Relaxed surfaces of Ge (P21)

Miller indices refer to the conventional cell with roughly a = 6.0 Å, b = 9.8 Å, c = 6.0 Å, beta = 109.5°. A slab's termination, or an adsorbate's site, needn't be the most stable one. Unless it was free, the lattice is the bulk crystal's, which may come from another functional.

A (100) slab (Ge32), relaxed in r2SCAN:
32
Lattice="6.0342 0 0 0 9.7581 0 0 0 23.6895" pbc="T T F"
Ge 3.219 4.659 7.286
Ge 0.032 5.123 7.318
Ge 1.301 8.619 7.271
Ge 4.367 1.143 7.486
Ge 0.151 2.7 7.903
Ge 3.102 7.075 7.863
Ge 1.998 1.075 8.146
Ge 5.009 8.615 8.111
Ge 3.178 3.97 9.773
Ge 0.146 5.827 9.798
Ge 2.099 7.377 10.148
Ge 5.023 2.324 10.168
Ge 1.708 0.07 10.422
Ge 5.274 9.593 10.453
Ge 0.973 3.752 10.932
Ge 3.991 5.978 11.015
Ge 2.047 1.099 12.674
Ge 5.065 8.631 12.757
Ge 0.764 4.714 13.237
Ge 4.33 4.949 13.268
Ge 3.939 2.498 13.541
Ge 1.015 7.203 13.522
Ge 5.892 0.948 13.892
Ge 2.859 8.849 13.917
Ge 4.04 5.954 15.544
Ge 1.029 3.736 15.578
Ge 2.936 2.196 15.827
Ge 5.887 7.579 15.787
Ge 1.671 6.022 16.203
Ge 6.006 0.244 16.371
Ge 4.737 3.74 16.419
Ge 2.819 9.538 16.404

A (100) slab (Ge32), relaxed in r2SCAN:
32
Lattice="6.0342 0 0 0 9.7581 0 0 0 23.6895" pbc="T T F"
Ge 3.3 4.624 7.294
Ge 6.032 5.139 7.319
Ge 1.333 8.603 7.346
Ge 4.395 1.142 7.477
Ge 3.145 7.044 7.834
Ge 0.18 2.71 7.89
Ge 5.023 8.616 8.126
Ge 2.029 1.086 8.161
Ge 3.186 3.964 9.773
Ge 0.15 5.838 9.787
Ge 5.037 2.326 10.145
Ge 2.105 7.387 10.115
Ge 1.715 0.079 10.431
Ge 5.275 9.598 10.458
Ge 0.976 3.764 10.921
Ge 3.993 5.982 11
Ge 2.044 1.103 12.689
Ge 5.062 8.643 12.769
Ge 0.763 4.719 13.231
Ge 4.323 4.958 13.258
Ge 1.001 7.205 13.544
Ge 3.933 2.508 13.575
Ge 5.888 0.959 13.902
Ge 2.852 8.843 13.917
Ge 4.009 5.965 15.528
Ge 1.015 3.737 15.564
Ge 5.858 7.589 15.799
Ge 2.893 2.165 15.856
Ge 1.643 6.021 16.213
Ge 4.705 3.724 16.344
Ge 0.006 0.26 16.371
Ge 2.738 9.503 16.395

A (010) slab (Ge32), relaxed in r2SCAN with the first 16 atoms held:
32
Lattice="6.0342 0 0 -2.0102 5.6867 0 0 0 32.1254" pbc="T T F"
Ge 4.147 1.156 11.829
Ge 2.952 4.52 12.015
Ge 2.118 0.946 13.308
Ge -0.124 2.051 13.322
Ge 0.263 4.318 14.26
Ge 2.724 4.316 14.483
Ge 5.142 0.937 15.394
Ge 2.902 2.028 15.417
Ge -0.123 4.531 16.708
Ge 1.072 1.167 16.894
Ge 4.148 3.635 18.201
Ge 1.906 4.74 18.187
Ge 3.761 1.369 19.139
Ge 1.3 1.371 19.362
Ge 1.122 3.659 20.296
Ge -1.118 4.75 20.273
Ge -0.101 4.05 6.624
Ge -0.246 1.645 7.625
Ge 4.137 3.832 8.412
Ge 1.688 4.519 8.398
Ge 3.709 1.353 9.311
Ge 1.228 1.37 9.633
Ge -1.092 4.737 10.561
Ge 1.104 3.585 10.68
Ge 4.223 1.153 21.605
Ge 2.95 4.454 21.794
Ge 2.107 0.559 23.023
Ge 0.04 2.04 23.069
Ge 2.931 4.217 24.26
Ge 0.362 4.142 24.403
Ge 3.633 1.84 24.568
Ge 5.688 0.726 25.374

A (010) slab (Ge32), relaxed in r2SCAN with the first 16 atoms held:
32
Lattice="6.0342 0 0 -2.0102 5.6867 0 0 0 32.1254" pbc="T T F"
Ge 4.147 1.156 11.829
Ge 2.952 4.52 12.015
Ge 2.118 0.946 13.308
Ge -0.124 2.051 13.322
Ge 0.263 4.318 14.26
Ge 2.724 4.316 14.483
Ge 5.142 0.937 15.394
Ge 2.902 2.028 15.417
Ge -0.123 4.531 16.708
Ge 1.072 1.167 16.894
Ge 4.148 3.635 18.201
Ge 1.906 4.74 18.187
Ge 3.761 1.369 19.139
Ge 1.3 1.371 19.362
Ge 1.122 3.659 20.296
Ge -1.118 4.75 20.273
Ge -0.097 4.049 6.637
Ge -0.245 1.666 7.651
Ge 4.137 3.832 8.427
Ge 1.694 4.517 8.419
Ge 3.716 1.345 9.309
Ge 1.234 1.355 9.646
Ge -1.087 4.73 10.574
Ge 1.102 3.568 10.692
Ge 4.197 1.145 21.576
Ge 2.945 4.478 21.806
Ge 2.125 0.736 23.034
Ge -0.068 2.014 23.139
Ge 0.413 4.213 24.131
Ge 2.934 4.279 24.315
Ge 3.557 1.892 24.702
Ge 5.643 0.782 25.454

A (001) slab (Ge32), relaxed in r2SCAN:
32
Lattice="6.0316 0 0 0 9.7581 0 0 0 26.3364" pbc="T T F"
Ge 0.562 6.166 7.444
Ge 0.078 3.469 7.919
Ge 4.551 0.219 8.746
Ge 2.434 7.097 8.812
Ge 4.938 7.446 8.881
Ge 1.869 4.622 9.315
Ge 4.276 3.922 9.699
Ge 0.571 0.938 9.956
Ge 1.936 8.726 10.705
Ge 4.9 5.994 10.924
Ge 4.205 0.018 11.32
Ge 1.039 5.016 11.593
Ge 3.706 2.426 11.692
Ge 1.224 2.532 11.801
Ge 0.139 8.723 12.549
Ge 3.132 5.9 12.634
Ge 0.887 1.021 13.703
Ge 3.88 3.844 13.788
Ge 2.795 7.411 14.535
Ge 0.313 7.305 14.644
Ge 2.98 0.137 14.743
Ge 5.845 4.897 15.017
Ge 5.151 1.115 15.412
Ge 2.082 3.847 15.631
Ge 3.448 5.817 16.38
Ge 5.775 8.801 16.637
Ge 2.15 9.501 17.021
Ge 1.585 2.218 17.525
Ge 5.112 2.567 17.456
Ge 5.499 5.098 17.591
Ge 3.941 8.348 18.417
Ge 3.457 1.287 18.892

A (120) slab (Ge48), relaxed in r2SCAN with the first 18 atoms held:
48
Lattice="6.0342 0 0 2.0138 14.9858 0 0 0 24.7411" pbc="T T F"
Ge 1.89 14.044 10.385
Ge 1.75 5.423 10.653
Ge 5.324 5.279 10.823
Ge 3.901 9.405 10.867
Ge 2.952 1.782 11.001
Ge 7.156 11.849 11.233
Ge 2.138 7.753 11.417
Ge 4.916 12.662 11.961
Ge 5.93 8.6 12.126
Ge 2.137 3.666 12.372
Ge 3.086 11.047 12.521
Ge 0.263 0.167 12.573
Ge 2.724 0.021 12.741
Ge 5.146 6.406 13.023
Ge 6.142 2.544 13.359
Ge 2.906 7.25 13.715
Ge 3.9 3.374 14.088
Ge 5.774 9.738 14.356
Ge 6.016 5.165 6.77
Ge 1.025 0.44 7.192
Ge 1.681 12.446 7.233
Ge 3.351 1.292 7.372
Ge 4.2 3.615 7.753
Ge 3.548 8.508 8.337
Ge 1.868 4.362 8.36
Ge 6.279 14.229 8.48
Ge 5.329 6.714 8.664
Ge 4.334 10.854 8.699
Ge 3.786 13.441 8.819
Ge 1.158 8.384 9.02
Ge 6.783 10.815 8.982
Ge 1.224 2.085 9.22
Ge 4.961 2.904 10.021
Ge 5.864 12.171 14.323
Ge 3.257 9.632 14.517
Ge 1.878 13.71 14.602
Ge 0.894 6.059 14.777
Ge 3.151 1.156 14.979
Ge 0.889 2.016 15.666
Ge 4.617 4.838 15.983
Ge 3.831 12.697 15.974
Ge 6.255 8.035 16.145
Ge 5.075 0.339 16.349
Ge 3.883 7.195 16.383
Ge 2.37 10.695 16.575
Ge 0.931 4.349 16.752
Ge 6.239 12.891 16.902
Ge 2.136 8.414 17.787
